Relaxed structures: Pnnm In4Se3(010) on Pnma SrSnO3(010)

2 cells of In4Se3(010) on 3 of SrSnO3(010), with [001] along [101]; the film is strained by −1.0% and −1.9% in the plane and +1.9% along its normal. The learned potential PET-MAD placed the film on the substrate, for up to three pairs of terminations. DFT then relaxed up to 6 Å on each side of the interface, with the rest of the substrate held and the rest of the film rigid, and the same atoms of each slab alone.

The interface (48 In, 90 O, 36 Se, 30 Sn and 30 Sr atoms), relaxed in r2SCAN+rVV10:
234
Lattice="5.7181 5.7189 0 -11.4363 5.7189 0 0 0 60.48" pbc="T T F"
O -3.154 2.946 6.951
O 2.564 2.946 6.951
O -11.14 5.806 6.95
O -5.422 5.806 6.95
O 0.296 5.806 6.95
O -3.154 8.664 6.951
Sr 0.093 2.667 7.126
Sr -8.663 5.524 7.126
Sr -2.945 5.524 7.126
Sr 2.773 5.524 7.126
Sr -5.625 8.386 7.126
Sr 0.093 8.386 7.126
O -6.896 4.031 8.747
O -1.177 4.031 8.747
O -6.896 9.75 8.747
O -1.682 1.17 8.75
O -7.4 6.889 8.75
O -1.682 6.889 8.75
Sn -2.849 2.846 8.965
Sn -5.727 5.705 8.963
Sn -0.009 5.706 8.963
Sn -8.567 8.565 8.965
Sn -2.848 8.565 8.965
Sn -5.727 11.425 8.963
O 1.186 1.665 9.243
O -4.045 4.523 9.242
O 1.673 4.523 9.242
O -4.533 7.384 9.243
O 1.186 7.384 9.243
O -4.045 10.242 9.242
O -2.487 2.777 10.993
Sr -5.695 3.024 11.021
Sr 0.024 3.024 11.021
O -6.09 5.635 10.993
O -0.372 5.635 10.993
O 5.347 5.635 10.993
Sr -8.6 5.88 11.021
Sr -2.881 5.88 11.021
Sr 2.837 5.88 11.021
O -8.205 8.496 10.993
O -2.487 8.496 10.993
Sr -5.695 8.742 11.021
O 1.242 1.616 12.733
O -4.101 4.475 12.733
O 1.617 4.475 12.733
O -4.476 7.334 12.733
O 1.242 7.334 12.733
O -4.101 10.194 12.733
Sn 0 0 13.015
Sn -2.859 2.86 13.015
Sn 2.859 2.86 13.015
Sn -5.718 5.719 13.015
Sn 0 5.719 13.015
Sn -2.859 8.578 13.015
O -1.617 1.244 13.297
O -6.96 4.103 13.297
O -1.242 4.103 13.297
O -7.335 6.963 13.297
O -1.617 6.963 13.297
O -6.96 9.822 13.297
Sr -0.029 2.712 15.035
O -3.239 2.93 15.035
O 2.479 2.93 15.035
Sr -8.548 5.571 15.035
Sr -2.83 5.571 15.035
Sr 2.888 5.571 15.035
O -11.056 5.79 15.035
O -5.338 5.79 15.035
O 0.38 5.79 15.035
Sr -5.747 8.431 15.035
Sr -0.029 8.431 15.035
O -3.239 8.649 15.035
O -1.617 1.244 16.773
O -6.96 4.103 16.773
O -1.242 4.103 16.773
O -7.335 6.963 16.773
O -1.617 6.963 16.773
O -6.96 9.822 16.773
Sn 0 0 17.055
Sn -2.859 2.86 17.055
Sn 2.859 2.86 17.055
Sn -5.718 5.719 17.055
Sn 0 5.719 17.055
Sn -2.859 8.578 17.055
O 1.242 1.616 17.337
O -4.101 4.475 17.337
O 1.617 4.475 17.337
O -4.476 7.334 17.337
O 1.242 7.334 17.337
O -4.101 10.194 17.337
O -2.479 2.789 19.075
Sr -5.689 3.007 19.075
Sr 0.029 3.007 19.075
O -6.099 5.648 19.075
O -0.38 5.648 19.075
O 5.338 5.648 19.075
Sr -8.606 5.867 19.075
Sr -2.888 5.867 19.075
Sr 2.83 5.867 19.075
O -8.197 8.508 19.075
O -2.479 8.508 19.075
Sr -5.689 8.726 19.075
O 1.247 1.621 20.772
O -4.09 4.499 20.828
O 1.616 4.486 20.836
O 1.238 7.343 20.796
O -4.493 7.344 20.868
O -4.101 10.183 20.905
Sn -0.011 0.028 21.072
Sn -2.869 2.873 21.093
Sn -5.733 5.715 21.12
Sn 0 5.731 21.086
Sn -8.567 8.576 21.08
Sn -2.843 8.572 21.103
O -1.65 1.25 21.332
O -1.622 6.934 21.287
O -6.951 4.084 21.351
O -1.244 4.106 21.414
O -7.347 6.943 21.367
O -6.961 9.833 21.357
Sr 0.013 2.781 23.145
O -3.3 2.859 23.117
O 2.492 2.924 23.066
Sr 2.903 5.613 23.099
Sr -2.876 5.714 23.09
O -11.159 5.896 23.052
O 0.341 5.861 23.125
Sr -5.669 8.514 23.083
Sr -8.585 5.641 23.204
O -5.356 5.645 23.168
O -3.015 8.362 23.151
Sr -0.118 8.537 23.174
O -7.069 7.225 24.678
O -4.451 9.832 24.843
O -1.342 1.47 24.875
O -7.179 4.286 24.866
O -1.6 4.411 24.904
O 4.186 4.353 24.905
Sn -5.685 11.393 25.049
Sn -2.853 2.771 25.064
Sn 0.078 5.623 25.109
Sn -8.588 8.515 25.061
Sn -5.769 5.728 25.221
Sn -2.907 8.583 25.237
O 1.259 4.037 25.251
O -9.812 6.908 25.281
O -1.205 7.255 25.274
O -3.975 6.794 25.356
O 1.522 7.03 25.588
O -4.386 4.062 25.664
In -2.8 5.564 26.933
In 0.173 8.271 27.042
Se -6.389 6.369 27.772
Se -3.468 9.206 27.804
In -4.665 7.513 29.449
In -7.481 4.639 29.456
Se -5.713 2.892 30.381
Se -2.896 5.749 30.355
In -8.539 5.677 31.828
In -5.693 8.543 31.837
In -4.354 4.383 32.142
In -1.505 7.222 32.114
Se -0.384 3.265 32.281
Se 2.467 6.134 32.286
Se -6.137 6.138 33.067
Se -3.278 8.987 33.051
In 1.262 1.61 33.395
In 4.112 4.48 33.4
In -2.692 2.724 33.608
In 0.157 5.576 33.605
Se -0.029 0.039 35.152
Se 2.83 2.898 35.152
Se -5.777 2.934 35.542
In -7.867 4.937 35.463
Se -2.918 5.794 35.542
In -5.007 7.797 35.463
In -1.813 1.849 36.087
In 1.046 4.709 36.087
In -4.278 4.297 37.243
In -1.419 7.157 37.243
Se -0.319 3.216 37.787
Se 2.54 6.075 37.787
In -9.658 6.927 37.858
In -6.799 9.787 37.858
Se -6.064 6.107 38.186
Se -3.205 8.967 38.186
In -3.259 3.243 39.595
In -0.4 6.103 39.595
In -7.382 4.566 39.95
In -4.523 7.426 39.95
Se -8.523 8.532 40.281
Se -5.664 11.392 40.281
Se -2.807 5.672 40.92
Se 0.053 8.531 40.92
In -1.662 1.7 41.256
In 1.197 4.56 41.256
In -8.973 6.117 41.609
In -6.114 8.976 41.609
Se -0.345 3.24 43.022
Se 2.514 6.1 43.022
In -3.942 4.062 43.339
In -1.083 6.921 43.339
Se -6.032 6.063 43.421
Se -3.173 8.922 43.421
In -9.997 7.147 43.966
In -7.138 10.007 43.966
In -7.528 4.699 45.122
In -4.668 7.558 45.122
Se -0.06 0.068 45.666
In -2.153 2.081 45.725
Se 2.799 2.927 45.666
In 0.706 4.94 45.725
Se -5.739 2.892 46.061
Se -2.88 5.752 46.061
In -8.411 5.568 47.587
In -5.551 8.428 47.587
In -4.447 4.463 47.824
In -1.588 7.322 47.824
Se -0.44 3.292 48.16
Se 2.419 6.152 48.16
Se -6.124 6.141 48.907
Se -3.265 9.001 48.907
In 1.345 1.531 49.015
In 4.204 4.39 49.015
In -2.835 2.829 49.41
In 0.024 5.688 49.41
Se -0.068 0.08 50.845
Se 2.791 2.94 50.845
In -1.891 1.902 51.85
In 0.968 4.761 51.85
In -9.69 6.843 53.171
In -6.831 9.703 53.171
Se -0.286 3.155 53.499
Se 2.574 6.014 53.499

The strained slab of Pnnm In4Se3(010) alone (48 In and 36 Se atoms), relaxed in r2SCAN+rVV10:
84
Lattice="5.7181 5.7189 0 -11.4363 5.7189 0 0 0 40.32" pbc="T T F"
Se -6.033 6.031 7.272
Se -3.174 8.89 7.272
In -4.014 4.015 7.597
In -1.155 6.874 7.596
In -7.612 4.75 8.918
In -4.753 7.609 8.918
Se -5.777 2.919 9.885
Se -2.918 5.778 9.885
In -8.554 5.682 11.35
In -5.695 8.541 11.35
In -4.363 4.364 11.725
In -1.504 7.223 11.726
Se -0.387 3.256 11.829
Se 2.473 6.115 11.829
Se -6.139 6.127 12.58
Se -3.28 8.986 12.58
In 1.271 1.589 12.954
In 4.13 4.449 12.955
In -2.674 2.685 13.156
In 0.185 5.544 13.156
Se -0.034 0.032 14.711
Se 2.825 2.892 14.711
In -7.872 4.931 15.022
In -5.012 7.79 15.022
Se -5.782 2.927 15.101
Se -2.923 5.787 15.101
In -1.818 1.843 15.646
In 1.041 4.702 15.646
In -4.283 4.291 16.801
In -1.424 7.15 16.801
Se -0.324 3.209 17.346
Se 2.535 6.069 17.346
In -9.663 6.92 17.416
In -6.804 9.78 17.416
Se -6.069 6.101 17.745
Se -3.21 8.96 17.745
In -3.264 3.236 19.154
In -0.405 6.096 19.154
In -7.387 4.559 19.509
In -4.528 7.419 19.509
Se -8.528 8.525 19.839
Se -5.669 11.385 19.839
Se -2.812 5.665 20.478
Se 0.047 8.525 20.478
In -1.667 1.693 20.815
In 1.192 4.553 20.815
In -8.978 6.11 21.168
In -6.119 8.97 21.168
Se -0.35 3.234 22.581
Se 2.51 6.093 22.581
In -3.947 4.055 22.897
In -1.088 6.915 22.897
Se -6.037 6.056 22.979
Se -3.178 8.915 22.979
In -10.002 7.141 23.524
In -7.143 10 23.524
In -7.532 4.692 24.68
In -4.673 7.551 24.68
Se -0.066 0.061 25.224
Se 2.794 2.921 25.224
In -2.158 2.074 25.284
In 0.701 4.934 25.284
Se -5.744 2.885 25.62
Se -2.885 5.745 25.62
In -8.416 5.562 27.146
In -5.556 8.421 27.146
In -4.452 4.456 27.383
In -1.593 7.315 27.383
Se -0.445 3.285 27.719
Se 2.414 6.145 27.719
Se -6.129 6.135 28.466
Se -3.27 8.994 28.466
In 1.34 1.524 28.573
In 4.199 4.383 28.573
In -2.84 2.822 28.969
In 0.019 5.681 28.969
Se -0.073 0.074 30.404
Se 2.786 2.933 30.404
In -1.896 1.895 31.409
In 0.963 4.755 31.409
In -9.695 6.837 32.73
In -6.836 9.696 32.73
Se -0.291 3.148 33.057
Se 2.568 6.008 33.057

The interface (48 In, 90 O, 36 Se, 30 Sn and 30 Sr atoms), relaxed in r2SCAN+rVV10:
234
Lattice="5.7181 5.7189 0 -11.4363 5.7189 0 0 0 60.48" pbc="T T F"
O 1.213 1.623 6.842
O -4.505 7.342 6.842
O 1.213 7.342 6.842
O -4.073 4.479 6.856
O 1.645 4.479 6.856
O -4.073 10.197 6.856
Sn -2.904 2.834 7.095
Sn 2.814 2.834 7.095
Sn -11.388 5.696 7.098
Sn -5.67 5.696 7.098
Sn 0.049 5.696 7.098
Sn -2.905 8.553 7.095
O -1.552 1.301 7.297
O -7.022 4.16 7.297
O -1.304 4.16 7.297
O -7.27 7.02 7.297
O -1.552 7.02 7.297
O -7.022 9.879 7.297
Sr -0.033 2.729 9.019
Sr -8.541 5.586 9.019
Sr -2.823 5.586 9.019
Sr 2.895 5.586 9.019
Sr -5.751 8.448 9.019
Sr -0.033 8.448 9.019
O -3.219 2.912 9.091
O 2.499 2.912 9.091
O -11.073 5.779 9.093
O -5.355 5.779 9.093
O 0.363 5.779 9.093
O -3.219 8.631 9.091
O -1.626 1.233 10.814
O -6.952 4.094 10.81
O -1.234 4.094 10.81
O -7.344 6.952 10.814
O -1.626 6.952 10.814
O -6.952 9.813 10.81
Sn -2.855 2.859 11.105
Sn -5.721 5.719 11.104
Sn -0.003 5.719 11.104
Sn 5.715 5.719 11.104
Sn -8.573 8.578 11.105
Sn -2.855 8.578 11.105
O 1.242 1.616 11.381
O -4.101 4.475 11.381
O 1.617 4.475 11.381
O -4.476 7.334 11.381
O 1.242 7.334 11.381
O -4.101 10.194 11.381
O -2.479 2.789 13.119
Sr -5.689 3.007 13.119
Sr 0.029 3.007 13.119
O -6.099 5.648 13.119
O -0.38 5.648 13.119
O 5.338 5.648 13.119
Sr -8.606 5.867 13.119
Sr -2.888 5.867 13.119
Sr 2.83 5.867 13.119
O -8.197 8.508 13.119
O -2.479 8.508 13.119
Sr -5.689 8.726 13.119
O 1.242 1.616 14.857
O -4.101 4.475 14.857
O 1.617 4.475 14.857
O -4.476 7.334 14.857
O 1.242 7.334 14.857
O -4.101 10.194 14.857
Sn 0 0 15.139
Sn -2.859 2.86 15.139
Sn 2.859 2.86 15.139
Sn -5.718 5.719 15.139
Sn 0 5.719 15.139
Sn -2.859 8.578 15.139
O -1.617 1.244 15.421
O -6.96 4.103 15.421
O -1.242 4.103 15.421
O -7.335 6.963 15.421
O -1.617 6.963 15.421
O -6.96 9.822 15.421
Sr -0.029 2.712 17.159
O -3.239 2.93 17.159
O 2.479 2.93 17.159
Sr -8.548 5.571 17.159
Sr -2.83 5.571 17.159
Sr 2.888 5.571 17.159
O -11.056 5.79 17.159
O -5.338 5.79 17.159
O 0.38 5.79 17.159
Sr -5.747 8.431 17.159
Sr -0.029 8.431 17.159
O -3.239 8.649 17.159
O -1.617 1.244 18.897
O -6.96 4.103 18.897
O -1.242 4.103 18.897
O -7.335 6.963 18.897
O -1.617 6.963 18.897
O -6.96 9.822 18.897
Sn 0 0 19.18
Sn -2.859 2.86 19.18
Sn 2.859 2.86 19.18
Sn -5.718 5.719 19.18
Sn 0 5.719 19.18
Sn -2.859 8.578 19.18
O 1.242 1.616 19.462
O -4.101 4.475 19.462
O 1.617 4.475 19.462
O -4.476 7.334 19.462
O 1.242 7.334 19.462
O -4.101 10.194 19.462
Sr -2.869 5.885 21.15
O -2.453 2.739 21.184
Sr -5.706 3.02 21.165
Sr 0.049 3.014 21.198
O -0.356 5.627 21.177
O 5.373 5.64 21.229
O -6.136 5.657 21.19
Sr -8.633 5.882 21.201
Sr 2.844 5.868 21.18
O -8.218 8.509 21.227
O -2.51 8.542 21.186
Sr -5.705 8.745 21.178
O -4.067 4.509 22.849
O -4.55 7.379 22.92
O 1.208 7.373 22.923
O 1.19 1.679 23.036
O 1.676 4.532 22.978
O -4.051 10.253 23.024
Sn -2.854 2.865 23.187
Sn -5.718 5.691 23.197
Sn -0.026 5.731 23.194
Sn -2.861 8.541 23.205
Sn 2.872 2.875 23.279
O -1.73 6.862 23.321
Sn -5.721 11.433 23.289
O -6.919 4.033 23.437
O -1.181 4.045 23.402
O -1.653 1.183 23.521
O -7.396 6.916 23.539
O -6.863 9.745 23.556
Sr -0.08 2.74 25.145
Sr -8.524 5.369 25.11
Sr -2.871 5.539 25.09
Sr 2.606 5.691 25.134
Sr -5.57 8.227 25.113
Sr 0.105 8.457 25.106
O -3.162 3 25.171
O -5.384 5.713 25.196
O 0.171 5.912 25.187
O -3.112 8.573 25.218
O 2.493 3.08 25.31
O -11.044 5.883 25.363
In -8.528 8.113 27.351
In -5.728 10.815 27.402
Se -2.085 1.236 27.909
Se 0.741 4.084 27.993
In -0.605 2.581 29.69
In 2.272 5.487 29.67
Se -10.255 6.44 30.352
Se -7.406 9.338 30.394
In -1.641 3.528 32.065
In 1.249 6.413 32.062
In -8.853 7.918 32.15
In -5.983 10.777 32.163
Se -7.773 3.982 32.42
Se -4.92 6.847 32.424
Se -2.018 1.08 33.213
Se 0.826 3.95 33.169
In -3.283 5.205 33.568
In -0.419 8.062 33.569
In -7.241 6.301 33.743
In -4.371 9.163 33.746
Se -4.581 3.642 35.31
Se -1.722 6.502 35.31
In -0.983 2.822 35.621
In 1.877 5.681 35.621
Se -10.329 6.538 35.7
Se -7.47 9.397 35.7
In -6.365 5.453 36.245
In -3.506 8.313 36.245
In -8.83 7.901 37.401
In -5.971 10.76 37.401
Se -7.731 3.96 37.945
Se -4.871 6.82 37.945
In -2.774 4.812 38.016
In 0.085 7.671 38.016
Se -2.039 1.133 38.344
Se 0.82 3.992 38.344
In -7.811 6.847 39.753
In -4.952 9.706 39.753
In -0.498 2.451 40.108
In 2.361 5.31 40.108
Se -4.498 3.558 40.439
Se -1.639 6.417 40.439
Se -10.218 6.416 41.078
Se -7.359 9.275 41.078
In -6.214 5.304 41.414
In -3.355 8.163 41.414
In -2.089 4.002 41.767
In 0.77 6.861 41.767
Se -7.756 3.985 43.18
Se -4.897 6.844 43.18
In -8.494 7.665 43.497
In -5.635 10.525 43.497
Se -2.007 1.088 43.579
Se 0.852 3.947 43.579
In -3.113 5.032 44.124
In -0.254 7.892 44.124
In -0.643 2.583 45.279
In 2.216 5.443 45.279
Se -4.613 3.671 45.823
Se -1.754 6.531 45.823
In -6.705 5.685 45.883
In -3.846 8.544 45.883
Se -10.291 6.496 46.219
Se -7.432 9.355 46.219
In -1.526 3.453 47.745
In 1.333 6.313 47.745
In -8.999 8.066 47.982
In -6.141 10.926 47.982
Se -7.851 4.036 48.318
Se -4.992 6.896 48.318
Se -2.099 1.167 49.065
Se 0.76 4.026 49.065
In -3.207 5.134 49.173
In -0.348 7.994 49.173
In -7.387 6.432 49.568
In -4.528 9.292 49.568
Se -4.62 3.684 51.003
Se -1.761 6.544 51.003
In -6.444 5.506 52.008
In -3.584 8.365 52.008
In -2.806 4.728 53.329
In 0.053 7.588 53.329
Se -7.697 3.899 53.656
Se -4.838 6.759 53.656
